Relaxed surfaces of Hf2Nb2C3 (R-3m)

Miller indices refer to the conventional cell with roughly a = 3.2 Å, c = 30.6 Å. A slab's termination, or an adsorbate's site, needn't be the most stable one. Unless it was free, the lattice is the bulk crystal's, which may come from another functional.

A (0001) slab (3 C, 2 Hf and 2 Nb atoms), relaxed in RPBE:
7
Lattice="3.2443 0 0 -1.6221 2.8096 0 0 0 22.8627" pbc="T T F"
Nb 0 0 7.579
C 0 1.873 8.62
Hf 1.622 0.937 10.123
C 0 0 11.431
Hf 0 1.873 12.74
C 1.622 0.937 14.243
Nb 0 0 15.284

A (0001) slab with O added as an adsorbate (12 C, 8 Hf, 8 Nb and 1 O atoms), relaxed in RPBE with the first 16 atoms held:
29
Lattice="6.4885 0 0 -3.2443 5.6192 0 0 0 22.8627" pbc="T T F"
Nb 0 0 6.329
Nb 3.244 0 6.329
Nb -1.622 2.81 6.329
Nb 1.622 2.81 6.329
C 0 1.873 7.37
C 3.244 1.873 7.37
C -1.622 4.683 7.37
C 1.622 4.683 7.37
Hf 1.622 0.937 8.873
Hf 4.866 0.937 8.873
Hf 0 3.746 8.873
Hf 3.244 3.746 8.873
C 0 0 10.181
C 3.244 0 10.181
C -1.622 2.81 10.181
C 1.622 2.81 10.181
Hf 0 1.873 11.491
Hf 3.244 1.873 11.531
Hf -1.622 4.683 11.491
Hf 1.622 4.683 11.491
C 0 3.746 12.796
C 1.614 0.932 13.046
C 4.875 0.932 13.046
C 3.244 3.756 13.046
Nb 0 0 14.027
Nb -1.527 2.865 14.083
Nb 1.527 2.865 14.083
Nb 0 5.509 14.083
O 0 3.746 15.3

A (0001) slab with O added as an adsorbate (12 C, 8 Hf, 8 Nb and 1 O atoms), relaxed in RPBE with the first 16 atoms held:
29
Lattice="6.4885 0 0 -3.2443 5.6192 0 0 0 22.8627" pbc="T T F"
Nb 0 0 6.329
Nb 3.244 0 6.329
Nb -1.622 2.81 6.329
Nb 1.622 2.81 6.329
C 0 1.873 7.37
C 3.244 1.873 7.37
C -1.622 4.683 7.37
C 1.622 4.683 7.37
Hf 1.622 0.937 8.873
Hf 4.866 0.937 8.873
Hf 0 3.746 8.873
Hf 3.244 3.746 8.873
C 0 0 10.181
C 3.244 0 10.181
C -1.622 2.81 10.181
C 1.622 2.81 10.181
Hf 0.014 1.865 11.51
Hf 3.231 1.865 11.51
Hf -1.622 4.698 11.51
Hf 1.622 4.683 11.5
C 1.622 0.937 12.972
C 4.866 0.947 12.954
C -0.009 3.741 12.954
C 3.254 3.741 12.954
Nb -1.622 2.81 14.008
Nb 1.622 2.878 14.098
Nb 0.059 5.585 14.098
Nb 3.185 5.585 14.098
O 1.622 4.683 15.243
